Relaxed surfaces of SbCaLaPd2 (Imm2)

Miller indices refer to the conventional cell with roughly a = 5.9 Å, b = 4.6 Å, c = 8.5 Å. A slab's termination, or an adsorbate's site, needn't be the most stable one. Unless it was free, the lattice is the bulk crystal's, which may come from another functional.

A (112) slab (3 Ca, 3 La, 6 Pd and 3 Sb atoms), relaxed in RPBE with the first 5 atoms held:
15
Lattice="5.7863 0 0 -1.2688 7.5584 0 0 0 22.5501" pbc="T T F"
Pd 4.439 4.756 10.639
La 2.878 1.94 11.016
Sb 4.512 7.557 11.283
Ca 1.639 5.618 11.54
Pd 0.085 2.804 11.911
Pd 2.575 1.616 8.124
La -0.19 6.404 8.347
Sb 2.584 4.389 8.352
Ca -0.226 2.505 8.757
Pd 2.791 7.128 9.082
Pd 1.764 0.389 13.463
La 4.755 5.12 13.78
Sb 1.869 3.162 14.172
Ca 4.666 1.178 14.284
Pd 2.046 5.892 14.43

A (112) slab (3 Ca, 3 La, 6 Pd and 3 Sb atoms), relaxed in RPBE with the first 8 atoms held:
15
Lattice="5.7863 0 0 -1.2688 7.5584 0 0 0 22.5501" pbc="T T F"
Pd 2.575 1.616 6.874
Sb 2.584 4.389 7.102
La -0.19 6.404 7.097
Ca -0.226 2.505 7.507
Pd 2.791 7.128 7.832
Pd 4.439 4.756 9.389
La 2.878 1.94 9.766
Sb 4.512 7.557 10.033
Ca 1.663 5.614 10.271
Pd 0.095 2.855 10.806
Pd 1.752 0.429 12.212
La 4.768 5.149 12.542
Sb 1.907 3.187 12.969
Ca 4.649 1.198 13.06
Pd 2.035 5.927 13.166

A (112) slab with H added as an adsorbate (3 Ca, 1 H, 3 La, 6 Pd and 3 Sb atoms), relaxed in RPBE with the first 8 atoms held:
16
Lattice="5.7863 0 0 -1.2688 7.5584 0 0 0 22.5501" pbc="T T F"
Pd 2.575 1.616 6.874
Sb 2.584 4.389 7.102
La -0.19 6.404 7.097
Ca -0.226 2.505 7.507
Pd 2.791 7.128 7.832
Pd 4.439 4.756 9.389
La 2.878 1.94 9.766
Sb 4.512 7.557 10.033
Ca 1.663 5.611 10.313
Pd 0.089 2.815 10.754
Pd 1.745 0.524 12.133
La 4.823 5.215 12.617
Sb 1.886 3.27 12.915
Ca 4.651 1.213 13.145
Pd 2.062 6.011 13.243
H 3.503 6.703 14.123

A (112) slab with H added as an adsorbate (3 Ca, 1 H, 3 La, 6 Pd and 3 Sb atoms), relaxed in RPBE with the first 8 atoms held:
16
Lattice="5.7863 0 0 -1.2688 7.5584 0 0 0 22.5501" pbc="T T F"
Pd 2.575 1.616 6.874
Sb 2.584 4.389 7.102
La -0.19 6.404 7.097
Ca -0.226 2.505 7.507
Pd 2.791 7.128 7.832
Pd 4.439 4.756 9.389
La 2.878 1.94 9.766
Sb 4.512 7.557 10.033
Ca 1.628 5.621 10.28
Pd 0.085 2.797 10.786
Pd 1.589 0.501 12.32
La 4.687 5.199 12.576
Sb 1.921 3.234 12.874
Ca 4.513 1.145 13.138
Pd 1.856 5.935 13.161
H -0.785 7.333 13.642

A (112) slab with CO added as an adsorbate (1 C, 3 Ca, 3 La, 1 O, 6 Pd and 3 Sb atoms), relaxed in RPBE with the first 8 atoms held:
17
Lattice="5.7863 0 0 -1.2688 7.5584 0 0 0 22.5501" pbc="T T F"
Pd 2.046 5.892 6.87
Ca 4.666 1.178 7.016
Sb 1.869 3.162 7.128
La 4.755 5.12 7.521
Pd 1.764 0.389 7.837
Pd 0.085 2.804 9.389
Ca 1.639 5.618 9.76
Sb 4.512 7.557 10.017
La 2.844 1.921 10.323
Pd 4.385 4.709 10.708
Pd 2.682 7.229 12.205
Ca -0.299 2.417 12.585
Sb 2.532 4.317 12.843
La -0.301 6.288 13.014
Pd 2.426 1.576 13.567
C 1.632 0.745 15.136
O -0.227 7.329 15.504

A (112) slab with CO added as an adsorbate (1 C, 3 Ca, 3 La, 1 O, 6 Pd and 3 Sb atoms), relaxed in RPBE with the first 8 atoms held:
17
Lattice="5.7863 0 0 -1.2688 7.5584 0 0 0 22.5501" pbc="T T F"
Pd 2.575 1.616 6.874
Sb 2.584 4.389 7.102
La -0.19 6.404 7.097
Ca -0.226 2.505 7.507
Pd 2.791 7.128 7.832
Pd 4.439 4.756 9.389
La 2.878 1.94 9.766
Sb 4.512 7.557 10.033
Ca 1.622 5.591 10.189
Pd -0.009 2.777 10.856
Pd 1.413 0.618 12.421
La 4.661 5.183 12.463
Sb 1.943 3.366 12.805
Pd 1.666 6.031 13.178
Ca 4.444 1.29 13.436
C 2.146 0.054 14.228
O 2.792 0.579 15.134

A (112) slab (3 Ca, 3 La, 6 Pd and 3 Sb atoms), relaxed in RPBE with the first 8 atoms held:
15
Lattice="5.7863 0 0 -1.2688 7.5584 0 0 0 22.5501" pbc="T T F"
Pd 2.046 5.892 6.87
Ca 4.666 1.178 7.016
Sb 1.869 3.162 7.128
La 4.755 5.12 7.521
Pd 1.764 0.389 7.837
Pd 0.085 2.804 9.389
Ca 1.639 5.618 9.76
Sb 4.512 7.557 10.017
La 2.84 1.909 10.318
Pd 4.389 4.717 10.775
Pd 2.79 7.083 12.22
Ca -0.24 2.472 12.572
Sb 2.565 4.352 12.997
La -0.205 6.373 12.965
Pd 2.574 1.573 13.195
